Relaxed crystal structures

Ag6CdSb (Pmm2), relaxed in r2SCAN:
{"group": "Pmm2", "cell": {"a": 4.789, "b": 5.993, "c": 5.198}, "sites": [["Ag", "1a", 0, 0, 0], ["Ag", "1d", 0.5, 0.5, 0.3508], ["Ag", "2g", 0, 0.2558, 0.5194], ["Ag", "2h", 0.5, 0.2563, 0.8458], ["Cd", "1b", 0, 0.5, 0.014], ["Sb", "1c", 0.5, 0, 0.3421]]}

EuAg4Sb2 (R-3m), relaxed in r2SCAN:
{"group": "R-3m", "cell": {"a": 4.721, "c": 24.764}, "sites": [["Eu", "3a", 0, 0, 0], ["Ag", "6c", 0, 0, 0.4353], ["Ag", "6c", 0, 0, 0.1439], ["Sb", "6c", 0, 0, 0.2585]]}

KAg4Sb2 (R-3m), relaxed in r2SCAN:
{"group": "R-3m", "cell": {"a": 4.688, "c": 27.8}, "sites": [["K", "3a", 0, 0, 0], ["Ag", "6c", 0, 0, 0.4431], ["Ag", "6c", 0, 0, 0.1439], ["Sb", "6c", 0, 0, 0.2469]]}

NaAg4Sb2 (R-3m), relaxed in r2SCAN:
{"group": "R-3m", "cell": {"a": 4.678, "c": 25.295}, "sites": [["Na", "3a", 0, 0, 0], ["Ag", "6c", 0, 0, 0.4382], ["Ag", "6c", 0, 0, 0.142], ["Sb", "6c", 0, 0, 0.2556]]}

BaAg4Sb2 (R-3m), relaxed in r2SCAN:
{"group": "R-3m", "cell": {"a": 4.779, "c": 26.37}, "sites": [["Ba", "3a", 0, 0, 0], ["Ag", "6c", 0, 0, 0.4385], ["Ag", "6c", 0, 0, 0.143], ["Sb", "6c", 0, 0, 0.2502]]}

KAgSb (P4/nmm), relaxed in r2SCAN:
{"group": "P4/nmm", "origin": 2, "cell": {"a": 4.777, "c": 7.96}, "sites": [["Ag", "2a", 0.75, 0.25, 0], ["K", "2c", 0.25, 0.25, 0.3339], ["Sb", "2c", 0.25, 0.25, 0.8076]]}

CsAg2Sb2 (I4/mmm), relaxed in r2SCAN:
{"group": "I4/mmm", "cell": {"a": 5.05, "c": 11.448}, "sites": [["Cs", "2a", 0, 0, 0], ["Ag", "4d", 0, 0.5, 0.25], ["Sb", "4e", 0, 0, 0.3732]]}

CsCd2Sb2 (I4/mmm), relaxed in r2SCAN:
{"group": "I4/mmm", "cell": {"a": 4.533, "c": 17.023}, "sites": [["Cs", "2a", 0, 0, 0], ["Cd", "4d", 0, 0.5, 0.25], ["Sb", "4e", 0, 0, 0.3584]]}

CsAg4Sb2 (Cmmm), relaxed in r2SCAN:
{"group": "Cmmm", "cell": {"a": 4.632, "b": 18.035, "c": 4.791}, "sites": [["Cs", "2a", 0, 0, 0], ["Ag", "4i", 0, 0.3014, 0], ["Ag", "4j", 0, 0.2067, 0.5], ["Sb", "4j", 0, 0.3769, 0.5]]}

NaAg2Sb (Cmcm), relaxed in r2SCAN:
{"group": "Cmcm", "cell": {"a": 4.703, "b": 17.455, "c": 4.599}, "sites": [["Ag", "4c", 0, 0.0464, 0.25], ["Ag", "4c", 0, 0.4491, 0.25], ["Na", "4c", 0, 0.6783, 0.25], ["Sb", "4c", 0, 0.863, 0.25]]}

MgAg2Sb (Cmcm), relaxed in r2SCAN:
{"group": "Cmcm", "cell": {"a": 4.292, "b": 17.801, "c": 4.326}, "sites": [["Ag", "4c", 0, 0.0557, 0.25], ["Ag", "4c", 0, 0.4453, 0.25], ["Mg", "4c", 0, 0.6712, 0.25], ["Sb", "4c", 0, 0.8339, 0.25]]}

MgAg2Sb (Cmcm), relaxed in PBEsol:
{"group": "Cmcm", "cell": {"a": 4.28, "b": 17.412, "c": 4.309}, "sites": [["Ag", "4c", 0, 0.0556, 0.25], ["Ag", "4c", 0, 0.445, 0.25], ["Mg", "4c", 0, 0.6681, 0.25], ["Sb", "4c", 0, 0.8337, 0.25]]}

LiAg2Sb (Cmcm), relaxed in r2SCAN:
{"group": "Cmcm", "cell": {"a": 4.536, "b": 16.465, "c": 4.457}, "sites": [["Ag", "4c", 0, 0.053, 0.25], ["Ag", "4c", 0, 0.4432, 0.25], ["Li", "4c", 0, 0.6718, 0.25], ["Sb", "4c", 0, 0.8463, 0.25]]}

KAg2Sb (Cmcm), relaxed in PBEsol:
{"group": "Cmcm", "cell": {"a": 4.774, "b": 18.791, "c": 4.681}, "sites": [["Ag", "4c", 0, 0.0405, 0.25], ["Ag", "4c", 0, 0.4552, 0.25], ["K", "4c", 0, 0.6813, 0.25], ["Sb", "4c", 0, 0.8794, 0.25]]}

KAgSb (P63/mmc), relaxed in PBEsol:
{"group": "P6_3/mmc", "cell": {"a": 4.607, "c": 10.401}, "sites": [["K", "2a", 0, 0, 0], ["Ag", "2c", "1/3", "2/3", 0.25], ["Sb", "2d", "1/3", "2/3", 0.75]]}

BaAg4Sb2 (Cmmm), relaxed in PBEsol:
{"group": "Cmmm", "cell": {"a": 4.575, "b": 15.76, "c": 4.614}, "sites": [["Ba", "2a", 0, 0, 0], ["Ag", "4i", 0, 0.3043, 0], ["Ag", "4j", 0, 0.1965, 0.5], ["Sb", "4j", 0, 0.402, 0.5]]}

KAg2Sb (P21/m), relaxed in PBEsol:
{"group": "P2_1/m", "cell": {"a": 4.816, "b": 4.678, "c": 9.716, "beta": 105.67}, "sites": [["Ag", "2e", 0.0756, 0.25, 0.0805], ["Ag", "2e", 0.4869, 0.25, 0.9109], ["K", "2e", 0.6786, 0.25, 0.3635], ["Sb", "2e", 0.9065, 0.25, 0.7608]]}
